Relaxed point defects in BaKInPtTe4 (I4/mcm)

Each is one defect in a periodic cell, named by the atoms that it adds and removes. Nearby atoms may have rearranged, and its site needn't be the most stable one. Unless it was free, the lattice is the bulk crystal's, which may come from another functional.

One interstitial In atom (Ba6In7K6Pt6Te24, charge +3), relaxed in r2SCAN:
49
Lattice="4.1346 4.1346 7.7479 -8.2693 8.2693 0 -12.4039 -4.1346 7.7479" pbc="T T T"
Te -1.32 2.808 1.82
Te -6.788 5.62 1.946
Ba -8.26 -0.077 3.941
In -4.232 -0.05 3.887
Ba -3.995 4.065 3.868
Ba -12.521 4.178 3.945
Ba -8.345 8.384 3.876
In -7.967 4.348 4.108
Te -11.017 1.387 5.85
Te -9.717 -2.834 5.937
Te -2.848 1.265 5.905
Te -15.245 2.7 5.942
Te 1.354 2.819 5.894
Te -9.705 5.473 5.938
Te -1.325 5.526 5.86
Te -13.835 6.857 5.937
Te -6.865 2.645 5.955
Te -5.384 6.983 6.118
Pt -12.373 0.023 7.697
Pt -8.536 3.827 7.731
K -3.696 3.927 7.747
K -8.343 -0.184 7.784
Pt -16.646 4.038 7.791
K -12.574 4.057 7.774
K 4.055 4.13 7.76
Pt -0.004 4.181 7.753
Pt -12.475 8.2 7.792
K -0.003 8.198 7.755
K -8.454 8.642 7.768
Pt -4.035 8.405 7.858
In -6.754 5.544 8.16
Te -10.996 1.387 9.528
Te -15.239 2.693 9.629
Te -6.866 2.725 9.596
Te -17.992 5.443 9.634
Te -9.658 5.491 9.57
Te -1.38 5.529 9.632
Te -13.838 6.829 9.639
Te -6.931 11.09 9.629
Te -2.868 1.261 9.694
Te -5.394 7.3 9.767
In -12.359 0.044 11.58
Ba -12.409 4.09 11.645
In -8.278 4.119 11.638
In -16.454 4.225 11.563
Ba -8.329 -0.022 11.668
In -12.514 8.165 11.695
Te -9.631 2.772 13.631
Te -15.162 5.517 13.649

One interstitial In atom (Ba6In7K6Pt6Te24, charge +1), relaxed in r2SCAN:
49
Lattice="4.1346 4.1346 7.7479 -8.2693 8.2693 0 -12.4039 -4.1346 7.7479" pbc="T T T"
Te -1.329 2.809 1.872
Te -6.827 5.569 1.862
Ba -8.23 8.333 3.847
In -4.154 -0.061 3.872
Ba -4.069 4.16 3.876
In -8.14 4.308 4.001
Te -5.368 7.059 5.805
Te -9.647 -2.794 5.874
Te -2.762 1.282 5.867
Te -11.012 1.356 5.881
Te -15.177 2.739 5.9
Te -6.941 2.655 5.927
Te 1.39 2.789 5.907
Te -1.316 5.523 5.897
Te -13.777 6.861 5.904
Te -9.741 5.468 5.986
K -8.274 -0.117 7.744
Pt -12.376 0.016 7.746
Pt -16.539 4.132 7.74
K -12.417 -4.101 7.757
K -16.499 -0.004 7.771
Pt -8.67 3.755 7.792
K -3.696 3.915 7.76
K -12.509 4.072 7.769
Pt 0.037 4.158 7.763
In -6.68 5.355 7.774
Pt -12.405 8.216 7.753
Pt -4.075 8.327 7.797
K -8.335 8.468 7.764
Te -11.004 1.387 9.577
Te -6.976 2.607 9.635
Te -15.162 2.781 9.601
Te -9.747 5.403 9.638
Te -17.906 5.54 9.557
Te -1.32 5.521 9.635
Te -13.792 6.857 9.598
Te -6.868 11.046 9.613
Te -2.774 1.267 9.651
Te -5.37 7.025 9.765
In -12.35 0.035 11.622
In -8.27 4.1 11.648
Ba -4.14 4.074 11.612
In -16.4 4.323 11.553
In -12.451 8.187 11.641
Ba -8.278 8.229 11.635
Ba -8.294 -0.022 11.675
Ba -12.417 4.102 11.667
Te -9.629 2.764 13.673
Te -15.107 5.56 13.727

One interstitial In atom (Ba6In7K6Pt6Te24, charge +2, atomic moments summing to 0.6 μB), loosely relaxed in r2SCAN:
49
Lattice="4.1346 4.1346 7.7479 -8.2693 8.2693 0 -12.4039 -4.1346 7.7479" pbc="T T T"
K -0.043 0.016 0.021
K -4.118 4.107 0.024
Te -1.323 2.809 1.864
Te -6.821 5.59 1.921
Ba -8.275 -0.058 3.918
In -4.194 -0.058 3.878
Ba -12.469 4.135 3.911
Ba -4.035 4.115 3.879
Ba -8.292 8.37 3.871
In -8.064 4.344 4.083
Te -9.686 -2.812 5.919
Te -2.829 1.297 5.885
Te -11.032 1.375 5.874
Te -15.223 2.73 5.916
Te 1.38 2.801 5.901
Te -1.328 5.523 5.896
Te -13.812 6.864 5.92
Te -6.921 2.671 5.982
Te -9.748 5.471 5.983
Te -5.387 7.023 5.97
Pt -12.387 0.016 7.729
K -8.328 -0.152 7.777
Pt -8.634 3.783 7.79
K -3.752 3.964 7.757
Pt -16.594 4.086 7.779
K -12.566 4.067 7.778
Pt 0.024 4.161 7.76
Pt -12.456 8.225 7.775
Pt -4.054 8.356 7.842
K -8.434 8.601 7.759
In -6.816 5.522 7.983
Te -11.012 1.384 9.556
Te -15.199 2.737 9.625
Te -6.939 2.679 9.645
Te -9.745 5.449 9.642
Te -17.952 5.479 9.616
Te -1.347 5.517 9.629
Te -13.828 6.855 9.618
Te -6.891 11.058 9.628
Te -2.84 1.293 9.669
Te -5.33 7.099 9.778
In -12.358 0.047 11.616
In -16.437 4.251 11.581
Ba -8.314 -0.021 11.678
Ba -12.428 4.097 11.666
In -8.301 4.109 11.667
In -12.492 8.194 11.665
Te -9.653 2.761 13.669
Te -15.141 5.541 13.695

Te in place of one K atom (Ba6In6K5Pt6Te25, charge +1), loosely relaxed in r2SCAN:
48
Lattice="4.1346 4.1346 7.7479 -8.2693 8.2693 0 -12.4039 -4.1346 7.7479" pbc="T T T"
K -4.094 4.172 0.117
Te -5.563 1.428 1.948
Te -6.944 5.411 1.893
Te -1.296 2.855 1.971
Ba -8.34 8.184 3.513
In -4.17 0.016 3.924
In -8.305 4.073 3.914
Ba -4.15 4.163 3.94
In -4.198 8.309 3.927
Te -11.02 1.333 5.895
Te -2.741 1.387 5.89
Te -15.149 2.694 5.908
Te -6.909 2.749 5.926
Te -9.667 5.471 5.9
Te -1.376 5.638 5.93
Te -13.782 6.882 5.917
Te -5.59 6.919 5.897
Te -9.626 -2.918 5.999
Te 1.318 2.879 6.093
K -8.275 -0.021 7.623
K -12.393 4.095 7.719
K -4.095 4.164 7.742
K -8.327 8.188 7.706
Pt -12.375 8.262 7.739
Pt -12.355 0.042 7.818
Pt -16.486 4.037 7.799
Pt -8.289 4.12 7.762
Pt -0.078 4.247 7.82
Pt -4.218 8.194 7.813
Te -13.696 6.838 9.546
Te -2.786 1.346 9.624
Te -10.998 1.448 9.624
Te -6.86 2.788 9.566
Te -17.907 5.426 9.554
Te -7.034 11.049 9.619
Te -15.131 2.783 9.726
Te -9.638 5.441 9.662
Te -5.574 6.837 9.664
Ba -8.194 -0.034 11.105
In -8.229 4.059 11.648
Ba -4.128 4.116 11.604
Ba -12.381 4.162 11.62
In -12.395 8.194 11.626
Ba -8.286 8.264 11.615
In -12.355 0.14 11.693
Te -9.574 2.771 13.823
Te -15.297 5.504 13.836
Te -8.393 -0.048 14.305

Te in place of one K atom (Ba6In6K5Pt6Te25, charge +3), loosely relaxed in r2SCAN:
48
Lattice="4.1346 4.1346 7.7479 -8.2693 8.2693 0 -12.4039 -4.1346 7.7479" pbc="T T T"
Te -8.061 8.171 1.023
Te -6.99 5.48 1.605
Te -1.208 2.714 1.714
In -8.357 4.185 3.846
In -4.182 8.113 3.784
In -4.172 0.08 3.863
Ba -12.418 4.135 3.886
Ba -4.129 4.092 3.891
Ba -8.425 8.326 4.276
Te -9.513 -2.767 5.841
Te -6.913 2.843 5.82
Te -1.377 5.469 5.796
Te -5.574 6.833 5.83
Te -10.984 1.393 5.878
Te -2.854 1.419 5.927
Te -9.667 5.5 5.92
Te -13.772 6.921 5.853
Te 1.378 2.799 5.954
Pt -16.478 4.024 7.624
Pt -4.226 8.253 7.626
Pt -12.316 0.022 7.719
Pt -4.18 0.006 7.728
K -12.403 4.118 7.743
Pt -8.246 4.167 7.727
Pt -0.019 4.225 7.708
K -8.197 0.113 7.755
K -4.185 4.173 7.757
K -8.3 8.249 7.846
Te -17.903 5.328 9.349
Te -15.175 2.653 9.523
Te -6.919 11.166 9.506
Te -10.937 1.327 9.609
Te -2.759 1.365 9.555
Te -6.896 2.809 9.596
Te -9.622 5.488 9.595
Te -1.401 5.571 9.567
Te -13.811 6.915 9.594
Te -5.528 6.944 9.554
Ba -12.358 4.097 11.53
In -12.316 -0.044 11.592
Ba -4.126 4.126 11.59
In -8.249 4.158 11.621
In -12.362 8.251 11.559
Ba -8.225 0.08 11.948
Te -15.261 5.422 13.501
Te -10.976 6.832 13.535
Te -9.595 2.813 13.661
K -12.409 4.096 15.377

Te in place of one K atom (Ba6In6K5Pt6Te25, charge -1), loosely relaxed in r2SCAN:
48
Lattice="4.1346 4.1346 7.7479 -8.2693 8.2693 0 -12.4039 -4.1346 7.7479" pbc="T T T"
Te -1.405 2.777 1.672
Te -6.869 5.282 2.082
Ba -8.327 8.194 3.405
In -4.207 -0.066 3.815
Ba -8.226 -0.05 3.89
Ba -4.11 4.085 3.918
In -8.301 3.937 4.009
Te 1.211 2.753 5.731
Te -9.45 -2.729 5.848
Te -2.771 1.301 5.795
Te -1.382 5.582 5.811
Te -10.982 1.41 5.856
Te -15.127 2.77 5.925
Te -9.635 5.463 5.897
Te -13.783 6.884 5.908
Te -5.474 6.932 5.922
Te -6.855 2.67 6.008
Pt -0.068 4.139 7.648
K -8.259 8.246 7.584
Pt -12.399 0.075 7.683
K -12.422 4.141 7.728
K -4.096 4.118 7.746
Pt -12.378 8.254 7.714
K -8.261 -0.013 7.848
K -16.513 0.073 7.777
Pt -8.252 4.112 7.773
Pt -16.453 4.179 7.789
Pt -4.158 8.17 7.909
Te -2.692 1.364 9.511
Te -1.389 5.504 9.542
Te -7.036 10.999 9.513
Te -11.039 1.397 9.586
Te -6.889 2.762 9.649
Te -17.89 5.527 9.585
Te -9.626 5.538 9.562
Te -13.727 6.935 9.638
Te -5.555 6.779 9.702
Te -15.18 2.872 9.757
In -12.516 -0.014 11.498
Ba -12.321 4.177 11.557
In -8.245 4.217 11.598
In -12.272 8.31 11.592
Ba -8.256 8.304 11.582
In -16.599 4.366 11.739
Ba -8.312 0.116 11.862
Te -9.66 2.892 13.583
Te -15.273 5.644 14.086
Te -16.38 7.942 15.219

Te in place of one K atom (Ba6In6K5Pt6Te25, charge -3), relaxed in r2SCAN:
48
Lattice="4.1346 4.1346 7.7479 -8.2693 8.2693 0 -12.4039 -4.1346 7.7479" pbc="T T T"
Te -1.459 2.82 1.806
Te -6.837 5.396 1.88
Ba -8.233 8.303 3.317
In -4.224 -0.13 3.866
Ba -8.309 -0.029 3.927
In -8.17 4.012 3.858
Ba -4.152 4.111 3.878
In -0.237 4.208 3.871
Te -2.804 1.316 5.806
Te -15.092 2.785 5.837
Te 1.172 2.815 5.8
Te -9.578 5.458 5.803
Te -5.463 6.899 5.832
Te -9.538 -2.738 5.916
Te -11.029 1.393 5.904
Te -6.899 2.671 5.975
Te -1.497 5.585 6.004
Te -13.84 6.87 5.977
K -8.239 8.275 7.528
Pt -12.464 0.063 7.74
Pt -16.418 4.138 7.739
Pt -8.265 4.133 7.741
Pt -0.11 4.124 7.742
K -12.35 4.157 7.72
Pt -4.066 8.199 7.74
Pt -12.4 8.266 7.741
Te -4.13 12.393 7.741
K -4.178 4.11 7.76
K -8.296 -0.005 7.955
Te -2.694 1.396 9.507
Te -15.031 2.677 9.476
Te -9.634 5.594 9.507
Te -1.437 5.477 9.644
Te -5.504 6.872 9.577
Te -6.985 11.005 9.566
Te -11.07 1.364 9.651
Te -6.952 2.808 9.68
Te -17.698 5.452 9.679
Te -13.729 6.948 9.677
In -16.298 4.048 11.607
Ba -12.384 4.148 11.604
In -8.361 4.254 11.624
Ba -8.218 8.297 11.56
In -12.306 8.389 11.617
Ba -8.291 -0.037 12.164
Te -9.692 2.867 13.601
Te -15.075 5.438 13.668
K -12.402 4.133 15.488

Te in place of one K atom (Ba6In6K5Pt6Te25, charge +2, atomic moments summing to 0.7 μB), relaxed in r2SCAN:
48
Lattice="4.1346 4.1346 7.7479 -8.2693 8.2693 0 -12.4039 -4.1346 7.7479" pbc="T T T"
K -4.094 4.167 0.123
Te -5.569 1.431 1.943
Te -6.95 5.414 1.867
Te -1.287 2.842 1.969
Ba -8.338 8.176 3.53
In -4.182 0.02 3.926
In -8.306 4.078 3.899
In -4.215 8.3 3.915
Ba -4.158 4.155 3.951
Te -11.015 1.325 5.904
Te -2.738 1.374 5.891
Te -15.137 2.682 5.918
Te -6.914 2.754 5.912
Te -9.665 5.468 5.892
Te -1.373 5.64 5.929
Te -13.789 6.883 5.919
Te -5.604 6.92 5.89
Te -9.638 -2.941 6.001
Te 1.338 2.915 6.105
K -8.269 -0.01 7.629
K -12.382 4.098 7.712
K -4.106 4.155 7.741
K -8.341 8.176 7.712
Pt -12.376 8.257 7.74
Pt -12.329 0.015 7.828
Pt -16.5 4.023 7.796
Pt -8.296 4.11 7.755
Pt -0.064 4.268 7.826
Pt -4.239 8.219 7.793
Te -17.906 5.44 9.547
Te -13.694 6.839 9.55
Te -2.792 1.34 9.626
Te -10.985 1.441 9.623
Te -6.864 2.782 9.555
Te -5.574 6.847 9.639
Te -7.039 11.057 9.621
Te -15.136 2.786 9.719
Te -9.636 5.439 9.654
Ba -8.171 -0.034 11.139
In -8.212 4.07 11.637
Ba -4.133 4.117 11.594
Ba -12.382 4.167 11.591
In -12.382 8.177 11.627
Ba -8.28 8.275 11.619
In -12.357 0.147 11.685
Te -9.54 2.756 13.832
Te -15.326 5.525 13.819
Te -8.404 -0.03 14.41

Te in place of one K atom (Ba6In6K5Pt6Te25, charge -2, atomic moments summing to 0.6 μB), relaxed in r2SCAN:
48
Lattice="4.1346 4.1346 7.7479 -8.2693 8.2693 0 -12.4039 -4.1346 7.7479" pbc="T T T"
Te -1.455 2.88 1.876
Te -6.844 5.361 1.868
Ba -8.25 8.284 3.361
In -4.184 -0.069 3.877
Ba -8.311 -0.028 3.919
In -8.192 4.017 3.865
Ba -4.143 4.103 3.882
In -0.136 4.228 3.892
Te -2.779 1.334 5.84
Te -15.106 2.783 5.841
Te 1.217 2.789 5.844
Te -9.583 5.466 5.811
Te -5.488 6.88 5.834
Te -9.532 -2.722 5.903
Te -11.038 1.393 5.912
Te -13.799 6.871 5.942
Te -6.902 2.679 5.963
Te -1.456 5.554 5.981
K -8.245 8.256 7.56
Pt -16.442 4.142 7.726
Pt -8.265 4.133 7.74
K -12.352 4.162 7.728
Pt -4.069 8.18 7.716
Pt -12.399 8.267 7.742
Pt -12.466 0.083 7.765
K -4.177 4.106 7.755
Pt -0.087 4.119 7.754
K -8.284 0.009 7.92
Te -2.732 1.394 9.543
Te -15.072 2.707 9.499
Te -9.627 5.586 9.519
Te -11.044 1.381 9.644
Te -17.747 5.473 9.634
Te -1.425 5.476 9.642
Te -13.752 6.931 9.645
Te -5.494 6.869 9.572
Te -6.997 10.987 9.58
Te -6.947 2.8 9.67
In -16.394 4.033 11.586
Ba -12.385 4.157 11.6
In -8.339 4.247 11.616
In -12.345 8.333 11.607
Ba -8.219 8.292 11.564
Ba -8.279 -0.02 12.12
Te -9.689 2.902 13.611
Te -15.08 5.381 13.605
K -12.402 4.132 15.488
Te -16.535 8.267 15.489

Te in place of one Ba atom (Ba5In6K6Pt6Te25, charge +2), relaxed in r2SCAN:
48
Lattice="4.1346 4.1346 7.7479 -8.2693 8.2693 0 -12.4039 -4.1346 7.7479" pbc="T T T"
K -8.205 8.203 0.27
Te -6.889 5.438 1.817
Te -1.205 2.63 1.985
In -4.069 -0.037 3.836
Ba -4.227 4.041 3.846
In -8.349 4.217 3.844
Te -7.498 8.915 4.02
Te -6.957 2.8 5.844
Te 1.321 2.888 5.839
Te -13.792 6.899 5.83
Te -5.616 7.138 5.789
Te -11.095 1.293 5.929
Te -2.874 1.373 5.904
Te -15.172 2.765 5.897
Te -9.688 5.441 5.918
Te -1.558 5.562 5.857
Te -9.619 -2.824 5.969
K -8.481 8.185 7.603
Pt -4.216 -0.008 7.725
K -8.215 0.089 7.698
Pt -0.254 4.012 7.67
K -12.395 4.12 7.7
Pt -8.316 4.087 7.743
K 0.03 8.176 7.725
Pt -4.214 8.38 7.679
Pt -12.351 -0.132 7.822
Pt -16.582 3.991 7.781
K -4.271 4.122 7.764
Te -7.049 11.011 9.442
Te -1.373 5.48 9.545
Te -5.547 6.968 9.518
Te -10.987 1.35 9.581
Te -2.845 1.353 9.585
Te -15.101 2.62 9.559
Te -6.921 2.751 9.625
Te -9.652 5.444 9.619
Te -13.777 6.826 9.585
Te -17.639 5.497 9.67
Ba -8.273 8.27 11.542
In -12.504 0.233 11.592
In -16.203 4.049 11.645
Ba -4.159 4.146 11.614
Ba -12.319 4.156 11.612
In -12.434 8.264 11.61
Ba -8.175 0.082 11.676
In -8.3 4.078 11.654
Te -9.641 2.675 13.726
Te -15.1 5.561 13.664

Te in place of one Ba atom (Ba5In6K6Pt6Te25, charge -2), loosely relaxed in r2SCAN:
48
Lattice="4.1346 4.1346 7.7479 -8.2693 8.2693 0 -12.4039 -4.1346 7.7479" pbc="T T T"
K -8.165 8.325 0.415
Te -1.479 2.914 1.704
Te -6.82 5.407 1.91
Te -10.077 7.066 3.421
Ba -8.186 0.026 3.938
Ba -4.137 4.185 3.889
In -4.235 8.338 3.945
In -8.183 4.104 3.959
In -4.097 0.191 4.067
Te 1.306 2.859 5.575
Te -10.997 1.428 5.821
Te -1.414 5.659 5.762
Te -15.123 2.814 5.929
Te -9.608 -2.708 5.967
Te -6.817 2.705 5.985
Te -5.473 6.895 5.95
Te -13.775 6.975 5.984
Te -2.908 1.635 6.118
Te -9.624 5.159 6.087
K -8.462 8.111 7.099
Pt 0.021 4.198 7.496
Pt -12.421 0.133 7.686
K -8.267 0.092 7.826
Pt -16.471 4.227 7.804
K -12.505 4.161 7.767
K -4.115 4.299 7.83
Pt -4.058 8.205 7.81
Pt -4.186 0.094 7.866
Pt -8.189 3.944 7.892
Te -6.864 10.606 8.64
Te -11.031 1.496 9.548
Te -1.191 5.384 9.568
Te -9.562 5.482 9.616
Te -17.82 5.624 9.627
Te -2.732 1.399 9.693
Te -15.189 2.854 9.692
Te -13.745 6.912 9.717
Te -5.442 6.885 9.671
Te -6.725 2.675 9.782
In -12.538 0.104 11.441
Ba -8.165 8.366 11.485
In -8.214 4.126 11.63
Ba -12.369 4.215 11.638
Ba -8.23 0.042 11.735
In -12.379 8.326 11.702
Te -9.618 2.8 13.643
Te -15.195 5.545 13.706
K -12.444 4.209 15.475

Te in place of one Ba atom (Ba5In6K6Pt6Te25, charge -4), relaxed in r2SCAN:
48
Lattice="4.1346 4.1346 7.7479 -8.2693 8.2693 0 -12.4039 -4.1346 7.7479" pbc="T T T"
K -8.396 8.063 0.438
Te -1.355 2.885 1.719
Te -6.564 5.356 1.711
Te -5.235 1.226 1.972
In -3.414 -0.155 3.819
Te -8.812 7.815 3.83
Ba -8.095 0.143 3.882
Ba -4.185 4.11 3.89
In -8.384 4.92 3.909
In -4.372 8.306 3.89
Te -1.39 5.574 5.714
Te -13.617 6.957 5.74
Te -10.951 1.393 5.78
Te 1.353 2.804 5.784
Te -7.022 3.04 5.786
Te -9.624 -2.708 5.935
Te -15.225 2.721 5.874
Te -5.503 6.917 5.988
Te -3.065 1.645 6.104
Te -10.028 5.159 6.28
K -8.57 8.103 7.214
Pt -0.11 4.097 7.588
Pt -12.374 0.117 7.674
K -8.103 0.138 7.719
K 0.05 8.108 7.696
Pt -4.29 0.046 7.792
K -12.762 4.091 7.785
Pt -16.51 4.183 7.763
K -4.069 4.404 7.842
Pt -3.991 8.208 7.763
Pt -8.348 3.985 7.874
Te -7.278 10.599 9.148
Te -10.994 1.455 9.54
Te -17.893 5.599 9.53
Te -2.859 1.351 9.631
Te -6.733 2.734 9.676
Te -15.263 2.795 9.69
Te -9.664 5.427 9.72
Te -13.834 6.856 9.685
Te -5.367 7.113 9.776
In -12.376 -0.028 11.511
Ba -8.298 8.225 11.507
Ba -12.43 4.122 11.606
In -8.182 4.066 11.633
Ba -8.275 -0.004 11.718
In -12.462 8.299 11.654
Te -15.195 5.479 13.581
Te -9.583 2.747 13.655

Te in place of one Ba atom (Ba5In6K6Pt6Te25, charge +3, atomic moments summing to 0.7 μB), relaxed in r2SCAN:
48
Lattice="4.1346 4.1346 7.7479 -8.2693 8.2693 0 -12.4039 -4.1346 7.7479" pbc="T T T"
K -8.204 8.175 0.273
Te -6.868 5.425 1.823
Te -1.162 2.623 1.983
In -4.139 -0.03 3.825
Ba -4.199 4.044 3.828
In -8.326 4.186 3.832
Ba -8.292 0.005 3.898
Te -7.402 8.977 3.94
Te -6.921 2.799 5.846
Te 1.311 2.891 5.847
Te -1.578 5.576 5.832
Te -13.808 6.883 5.841
Te -5.604 7.182 5.769
Te -11.074 1.301 5.938
Te -2.886 1.332 5.894
Te -15.17 2.771 5.894
Te -9.617 -2.817 5.983
Te -9.718 5.317 5.953
Pt -0.326 4.004 7.645
K -8.496 8.16 7.568
Pt -4.242 -0.001 7.716
K -8.209 0.09 7.708
K -12.456 4.121 7.741
K 0.045 8.16 7.714
Pt -4.198 8.386 7.685
Pt -12.333 -0.12 7.824
Pt -16.58 3.985 7.787
Pt -8.266 4.096 7.761
K -4.272 4.168 7.75
Te -7.13 11.019 9.412
Te -15.101 2.597 9.55
Te -1.409 5.497 9.53
Te -5.571 7.011 9.507
Te -10.967 1.357 9.584
Te -2.887 1.359 9.576
Te -6.911 2.756 9.63
Te -9.632 5.44 9.634
Te -13.794 6.845 9.596
Te -17.583 5.518 9.677
Ba -8.341 8.258 11.547
In -12.488 0.248 11.593
In -16.153 4.048 11.642
Ba -12.313 4.145 11.617
In -12.452 8.262 11.626
Ba -8.168 0.078 11.709
In -8.294 4.075 11.678
Te -9.62 2.671 13.741
Te -15.087 5.57 13.672

Te in place of one Ba atom (Ba5In6K6Pt6Te25, charge +1, atomic moments summing to 0.7 μB), loosely relaxed in r2SCAN:
48
Lattice="4.1346 4.1346 7.7479 -8.2693 8.2693 0 -12.4039 -4.1346 7.7479" pbc="T T T"
K -8.152 8.291 0.393
Te -6.883 5.455 1.808
Te -1.377 2.717 1.883
In -4.059 -0.054 3.84
Ba -4.211 4.053 3.778
In -8.331 4.227 3.832
Te -7.61 8.794 4.619
Te -6.938 2.815 5.829
Te -13.777 6.886 5.841
Te -5.573 7.126 5.819
Te -9.591 -2.825 5.889
Te -11.064 1.293 5.882
Te -2.894 1.39 5.915
Te 1.352 2.972 5.87
Te -9.679 5.451 5.905
Te -1.528 5.524 5.882
Pt -4.192 -0.009 7.73
K -8.212 0.08 7.674
Pt -0.185 4.029 7.713
Pt -16.45 4.061 7.7
K -12.4 4.078 7.684
Pt -8.308 4.092 7.728
K 0.012 8.204 7.712
Pt -4.201 8.361 7.69
Pt -12.411 -0.075 7.765
K -4.264 4.129 7.762
K -8.556 8.147 7.77
Te -17.616 5.554 9.494
Te -5.539 6.95 9.541
Te -6.993 10.991 9.496
Te -11.026 1.317 9.584
Te -2.828 1.378 9.584
Te -15.107 2.683 9.556
Te -6.913 2.742 9.593
Te -9.664 5.417 9.611
Te -1.406 5.449 9.579
Te -13.742 6.823 9.572
In -12.572 0.129 11.544
In -16.326 4.181 11.545
Ba -8.17 0.032 11.616
Ba -12.353 4.105 11.602
In -8.29 4.066 11.632
Ba -4.155 4.137 11.6
In -12.396 8.24 11.589
Ba -8.267 8.246 11.572
Te -10.996 6.831 13.557
Te -9.643 2.666 13.68
Te -15.14 5.564 13.652

Te in place of one Ba atom (Ba5In6K6Pt6Te25, charge -1, atomic moments summing to 0.6 μB), loosely relaxed in r2SCAN:
48
Lattice="4.1346 4.1346 7.7479 -8.2693 8.2693 0 -12.4039 -4.1346 7.7479" pbc="T T T"
K -8.141 8.338 0.371
Te -1.438 2.873 1.775
Te -6.834 5.437 1.912
Te -10.051 7.11 3.328
Ba -8.179 0.014 3.938
In -8.185 4.106 3.946
Ba -4.155 4.21 3.902
In -4.238 8.346 3.945
In -4.079 0.232 4.039
Te 1.257 2.808 5.612
Te -1.408 5.703 5.791
Te -9.589 -2.717 5.944
Te -11.002 1.387 5.866
Te -15.116 2.807 5.93
Te -6.814 2.719 5.974
Te -9.669 5.156 6.046
Te -5.476 6.912 5.954
Te -13.709 6.977 5.953
Te -2.871 1.638 6.09
K -8.493 8.041 7.128
Pt -0.049 4.192 7.512
Pt -12.405 0.074 7.724
K -16.557 0.115 7.753
K -8.234 0.064 7.814
Pt -4.126 0.087 7.846
Pt -16.462 4.228 7.797
K -12.498 4.159 7.782
K -4.148 4.268 7.831
Pt -4.07 8.238 7.804
Pt -8.192 3.985 7.859
Te -6.972 10.616 8.622
Te -11.02 1.471 9.563
Te -1.222 5.438 9.564
Te -9.57 5.458 9.626
Te -17.82 5.613 9.619
Te -2.69 1.397 9.678
Te -15.177 2.874 9.695
Te -13.719 6.926 9.693
Te -5.446 6.897 9.659
Te -6.77 2.693 9.751
In -12.543 0.158 11.474
Ba -12.358 4.24 11.643
Ba -8.178 8.272 11.572
Ba -8.229 0.017 11.719
In -8.223 4.105 11.656
In -12.355 8.321 11.686
Te -9.627 2.781 13.675
Te -15.201 5.569 13.703

Te in place of one Ba atom (Ba5In6K6Pt6Te25, charge -3, atomic moments summing to 0.6 μB), loosely relaxed in r2SCAN:
48
Lattice="4.1346 4.1346 7.7479 -8.2693 8.2693 0 -12.4039 -4.1346 7.7479" pbc="T T T"
K -8.347 8.21 0.277
Te -1.446 2.923 1.692
Te -6.765 5.384 1.824
Te -5.299 1.243 1.913
Te -9.359 7.631 3.53
Ba -8.132 0.068 3.937
In -3.714 0.098 3.948
Ba -4.165 4.158 3.889
In -4.294 8.301 3.901
In -8.222 4.299 3.953
Te 1.323 2.806 5.705
Te -1.417 5.615 5.721
Te -10.959 1.437 5.81
Te -13.627 6.974 5.841
Te -9.637 -2.73 5.932
Te -15.149 2.783 5.901
Te -5.508 6.888 5.936
Te -6.873 2.745 5.968
Te -9.645 5.209 6.143
Te -3.028 1.74 6.179
K -8.511 8.208 7.108
Pt -0.058 4.136 7.543
Pt -12.425 0.154 7.669
K -8.17 0.034 7.798
Pt -4.249 0.098 7.85
K -12.509 4.135 7.76
Pt -16.497 4.204 7.77
Pt -4.048 8.194 7.77
Pt -8.274 3.888 7.909
K -4.155 4.366 7.877
Te -7.163 10.624 9.034
Te -11.031 1.472 9.554
Te -17.89 5.574 9.572
Te -2.787 1.386 9.676
Te -15.221 2.82 9.665
Te -9.61 5.45 9.669
Te -13.79 6.861 9.695
Te -5.442 6.971 9.693
Te -6.732 2.656 9.793
In -12.46 0.006 11.488
Ba -8.179 8.355 11.538
Ba -12.429 4.149 11.612
Ba -8.286 -0.004 11.682
In -8.198 4.111 11.651
In -12.42 8.299 11.67
Te -9.631 2.785 13.643
Te -15.198 5.502 13.631
K -12.425 4.138 15.443

Te in place of one Pt atom (Ba6In6K6Pt5Te25, charge -2), loosely relaxed in r2SCAN:
48
Lattice="4.1346 4.1346 7.7479 -8.2693 8.2693 0 -12.4039 -4.1346 7.7479" pbc="T T T"
Te -6.875 5.553 1.793
Te -1.765 2.358 2.525
In -8.274 4.162 3.838
In -4.155 0.006 3.905
In -0.111 4.034 3.924
Ba -4.248 4.191 3.927
Ba -8.233 8.174 3.955
Te -10.663 1.765 5.231
Te -9.631 -2.748 5.888
Te -15.162 2.774 5.888
Te -6.878 2.811 5.873
Te 1.375 2.754 5.942
Te -9.628 5.533 5.884
Te -1.401 5.521 5.935
Te -5.478 6.943 5.899
Te -2.854 1.303 5.961
Te -13.808 6.87 5.955
Te -12.383 -0.008 7.729
K -8.601 0.156 7.689
K -12.268 3.789 7.696
Pt -16.542 4.137 7.749
Pt -8.276 4.144 7.721
K -4.149 4.145 7.746
Pt -4.094 8.339 7.695
K -12.535 -3.821 7.809
K -16.188 -0.159 7.805
Pt -0.014 4.143 7.771
Pt -12.465 8.222 7.804
K -8.292 8.278 7.752
Te -5.439 6.987 9.536
Te -2.804 1.346 9.597
Te -15.183 2.75 9.605
Te -6.883 2.759 9.55
Te -17.923 5.508 9.604
Te -9.667 5.518 9.558
Te -1.416 5.484 9.61
Te -6.942 11.021 9.616
Te -13.842 6.824 9.662
Te -10.955 1.441 9.987
Ba -8.323 8.376 11.548
Ba -8.205 -0.055 11.614
Ba -4.045 4.102 11.555
In -16.512 4.173 11.621
Ba -12.462 4.189 11.628
In -8.176 4.233 11.568
In -12.442 8.238 11.616
Te -9.716 2.681 13.263
Te -15.102 5.576 13.579
